Relaxed surfaces of Mg6MnO8 (Cmcm)

Miller indices refer to the conventional cell with roughly a = 5.9 Å, b = 11.8 Å, c = 8.4 Å. A slab's termination, or an adsorbate's site, needn't be the most stable one. Unless it was free, the lattice is the bulk crystal's, which may come from another functional.

A (001) slab (48 Mg, 8 Mn and 64 O atoms), relaxed in r2SCAN with the first 60 atoms held:
120
Lattice="6.5845 0 0 1.3572 10.5045 0 0 0 29.2243" pbc="T T F"
O 5.821 1.255 11.36
Mg 3.891 1.936 11.36
O 2.052 2.814 11.36
Mg 6.592 3.28 11.36
O 4.511 3.886 11.36
Mn 2.707 4.623 11.36
O 0.868 5.192 11.36
O 3.207 6.507 11.36
Mg 1.277 7.188 11.36
O 6.023 8.066 11.36
Mg 3.979 8.532 11.36
O 1.897 9.139 11.36
Mn 6.678 9.875 11.36
O 4.839 10.444 11.36
O 2.665 4.602 13.256
O 6.636 9.855 13.256
O 6.605 3.287 13.425
O 3.992 8.539 13.425
Mg 3.292 0 13.46
Mg 5.942 1.291 13.46
O 3.95 1.965 13.496
Mg 1.985 2.626 13.46
Mg 4.613 3.962 13.46
Mg 0.679 5.252 13.46
Mg 3.329 6.543 13.46
O 1.336 7.218 13.496
Mg 5.956 7.878 13.46
Mg 2 9.214 13.46
O 1.306 0.65 13.664
O 5.277 5.902 13.664
O 3.103 0.06 15.56
Mn 1.264 0.629 15.56
O 6.044 1.366 15.56
Mg 3.963 1.972 15.56
O 1.919 2.439 15.56
Mg 6.664 3.316 15.56
O 4.735 3.998 15.56
O 7.073 5.313 15.56
Mn 5.235 5.881 15.56
O 3.431 6.618 15.56
Mg 1.35 7.224 15.56
O 5.89 7.691 15.56
Mg 4.051 8.568 15.56
O 2.121 9.25 15.56
O 1.306 0.65 17.457
O 5.277 5.902 17.457
O 3.95 1.965 17.625
O 1.336 7.218 17.625
Mg 3.292 0 17.66
Mg 5.942 1.291 17.66
Mg 1.985 2.626 17.66
O 6.605 3.287 17.696
Mg 4.613 3.962 17.66
Mg 0.679 5.252 17.66
Mg 3.329 6.543 17.66
Mg 5.956 7.878 17.66
O 3.992 8.539 17.696
Mg 2 9.214 17.66
O 2.665 4.602 17.864
O 6.636 9.855 17.864
Mg 3.954 1.968 7.142
Mg 1.34 7.221 7.142
O 3.036 0.083 7.162
O 6.056 1.387 7.182
O 1.897 2.372 7.162
Mg 6.693 3.33 7.152
O 4.759 3.993 7.182
O 7.007 5.335 7.162
O 3.442 6.639 7.182
O 5.868 7.624 7.162
Mg 4.079 8.583 7.152
O 2.145 9.245 7.182
Mn 1.225 0.61 7.259
Mn 5.196 5.862 7.259
O 1.289 0.641 9.079
O 5.26 5.893 9.079
O 3.936 1.959 9.232
Mg 1.988 2.641 9.25
Mg 0.692 5.245 9.25
O 1.323 7.211 9.232
Mg 5.959 7.893 9.25
Mg 4.663 10.497 9.25
Mg 5.914 1.305 9.255
O 6.612 3.29 9.313
Mg 4.608 3.931 9.255
Mg 3.301 6.557 9.255
O 3.998 8.542 9.313
Mg 1.994 9.183 9.255
O 2.668 4.604 9.464
O 6.638 9.856 9.464
O 5.824 1.245 19.747
O 2.053 2.817 19.75
Mg 6.598 3.283 19.749
O 4.505 3.895 19.747
O 0.871 5.191 19.75
O 3.211 6.497 19.747
O 6.024 8.069 19.75
Mg 3.984 8.535 19.749
O 1.892 9.147 19.747
O 4.842 10.443 19.75
Mg 3.898 1.939 19.771
Mn 2.703 4.621 19.767
Mg 1.284 7.192 19.771
Mn 6.674 9.873 19.767
O 2.656 4.598 21.719
O 6.627 9.85 21.719
Mg 3.212 0.027 21.818
Mg 5.985 1.315 21.811
Mg 1.959 2.546 21.818
O 6.601 3.285 21.801
Mg 4.658 3.981 21.811
Mg 7.183 5.279 21.818
Mg 3.371 6.567 21.811
Mg 5.929 7.798 21.818
O 3.987 8.537 21.801
Mg 2.044 9.233 21.811
O 3.951 1.966 21.88
O 1.338 7.218 21.88
O 1.303 0.648 22.159
O 5.273 5.9 22.159

A (130) slab (48 Mg, 8 Mn and 64 O atoms), relaxed in r2SCAN:
120
Lattice="8.4003 0 0 0 10.5918 0 0 0 27.3805" pbc="T T F"
O 6.215 6.493 7.139
Mg 4.339 6.498 7.212
O 4.389 4.672 7.614
O 8.107 4.655 7.624
Mn 6.348 4.724 7.749
O 6.276 2.787 7.779
Mg 0.008 2.768 8.012
Mg 4.175 2.771 8.006
O 2.092 2.697 8.15
O 4.215 0.763 8.401
O 8.373 0.762 8.406
Mg 6.296 0.859 8.449
Mg 2.092 0.705 8.461
O 2.105 9.314 8.516
Mg 0.091 9.369 8.827
Mg 4.113 9.392 8.842
O 6.294 9.382 8.896
O 4.058 7.311 8.977
Mg 6.466 7.339 8.962
O 0.082 7.364 9.252
Mg 2.054 7.467 9.315
Mg 0.085 5.291 9.481
O 6.295 5.326 9.497
Mg 4.164 5.178 9.6
O 2.115 5.189 9.697
O 0.204 3.216 10.027
Mn 2.091 3.22 9.969
O 4 3.194 10.036
Mg 0.009 1.177 10.441
Mg 4.178 1.174 10.442
O 2.094 1.35 10.42
O 6.289 0.975 10.479
O 4.396 9.697 10.839
Mn 6.296 9.683 10.854
O 8.182 9.723 10.854
O 6.277 7.751 11.049
Mg 4.228 7.698 11.267
Mg 8.376 7.704 11.264
O 2.127 7.631 11.362
Mg 6.317 5.648 11.623
O 4.248 5.657 11.63
Mg 2.09 5.605 11.702
O 8.367 5.656 11.652
O 2.102 3.585 11.889
Mg 0.006 3.623 12.041
Mg 4.19 3.607 12.063
O 6.298 3.647 12.248
Mg 6.299 1.61 12.404
O 0.03 1.576 12.469
Mg 2.094 1.585 12.484
O 4.161 1.568 12.473
O 6.293 10.169 12.738
Mg 0.001 10.105 12.859
Mg 4.193 10.098 12.862
O 2.099 10.05 12.982
Mn 2.106 8.118 13.243
O 0.205 8.09 13.271
O 4.002 8.089 13.275
O 6.305 5.852 13.727
Mg 0.005 6.044 13.69
Mg 4.205 6.046 13.691
O 2.105 6.239 13.653
O 4.405 4.001 14.109
Mn 6.306 3.973 14.138
O 8.202 4.002 14.106
O 6.299 2.04 14.398
Mg 4.201 1.986 14.522
Mg 8.393 1.993 14.519
O 2.092 1.921 14.642
O 4.23 10.515 14.912
Mg 6.294 10.506 14.897
O 8.361 10.523 14.908
Mg 2.098 10.481 14.977
O 2.098 8.444 15.132
Mg 4.206 8.468 15.34
Mg 8.39 8.484 15.317
O 6.302 8.506 15.491
O 4.167 6.435 15.729
Mg 6.29 6.486 15.678
O 0.048 6.434 15.75
Mg 2.117 6.443 15.758
O 6.328 4.46 16.019
Mg 0.028 4.393 16.114
Mg 4.175 4.387 16.117
O 2.077 4.34 16.331
O 0.196 2.394 16.542
Mn 2.096 2.408 16.526
O 3.982 2.367 16.527
Mg 4.209 0.322 16.94
Mg 8.379 0.325 16.938
O 2.089 0.524 16.901
O 6.294 0.149 16.96
O 8.2 8.897 17.344
O 4.405 8.875 17.353
Mn 6.291 8.871 17.411
O 6.315 6.902 17.684
Mg 8.364 6.913 17.781
O 2.095 6.765 17.883
Mg 4.285 6.8 17.899
Mg 6.254 4.624 18.066
O 4.283 4.727 18.129
Mg 2.266 4.752 18.418
O 8.258 4.78 18.403
O 2.094 2.709 18.484
Mg 8.313 2.699 18.539
Mg 4.291 2.722 18.554
Mg 2.096 0.64 18.932
Mg 6.292 0.794 18.92
O 6.305 2.777 18.865
O 0.015 0.736 18.98
O 4.173 0.737 18.974
O 6.292 9.394 19.23
Mg 4.208 9.323 19.369
Mg 8.375 9.32 19.375
Mn 2.148 7.367 19.631
O 2.076 9.304 19.602
O 0.189 7.419 19.767
O 3.907 7.436 19.756
Mg 0.139 5.593 20.168
O 2.016 5.598 20.241

A (110) slab (24 Mg, 4 Mn and 32 O atoms), relaxed in r2SCAN with the first 22 atoms held:
60
Lattice="6.5845 0 0 0 8.4003 0 0 0 24.2198" pbc="T T F"
O 6.533 0.204 10.508
Mn 6.491 2.1 10.529
O 6.533 3.996 10.508
O 1.745 2.1 11.097
Mg 1.935 0 11.158
Mg 1.935 4.2 11.158
O 2.125 6.3 11.218
O 3.921 4.404 11.808
Mn 3.963 6.3 11.787
O 3.921 8.196 11.808
Mg 5.87 0 12.448
O 5.991 2.1 12.412
Mg 5.87 4.2 12.448
O 5.768 6.3 12.523
Mg 1.336 2.1 13.094
O 1.277 4.236 13.123
Mg 1.264 6.3 13.13
O 1.277 8.365 13.123
O 3.308 6.3 13.596
Mg 3.242 0 13.784
Mg 3.242 4.2 13.784
O 3.175 2.1 13.971
O 3.419 2.1 7.181
Mg 3.49 4.226 7.249
O 3.49 6.3 7.184
Mg 3.49 8.374 7.249
O 5.318 0.008 7.914
Mg 5.287 2.1 7.897
O 5.318 4.192 7.914
Mg 5.326 6.3 7.977
O 0.668 6.3 8.355
Mg 0.57 4.311 8.63
Mg 0.57 8.289 8.63
O 0.562 2.1 8.684
Mg 2.535 6.3 9.05
O 2.572 0.021 9.101
Mg 2.575 2.1 9.087
O 2.572 4.179 9.101
O 4.685 2.1 9.838
Mg 4.577 0.007 9.891
Mg 4.577 4.194 9.891
O 4.447 6.3 9.924
O 5.205 0.048 14.449
O 5.205 4.152 14.449
Mg 5.111 6.3 14.426
Mg 5.279 2.1 14.468
O 0.727 2.1 15.091
O 0.45 6.3 15.201
Mg 0.64 0.034 15.312
Mg 0.64 4.166 15.312
Mn 2.599 2.1 15.674
O 2.589 0.248 15.755
O 2.589 3.952 15.755
Mg 4.477 0.047 16.448
O 4.297 2.1 16.366
Mg 4.477 4.153 16.448
O 4.57 6.3 16.398
Mn 6.28 6.3 16.851
O 6.336 4.539 17.11
O 6.336 8.062 17.11
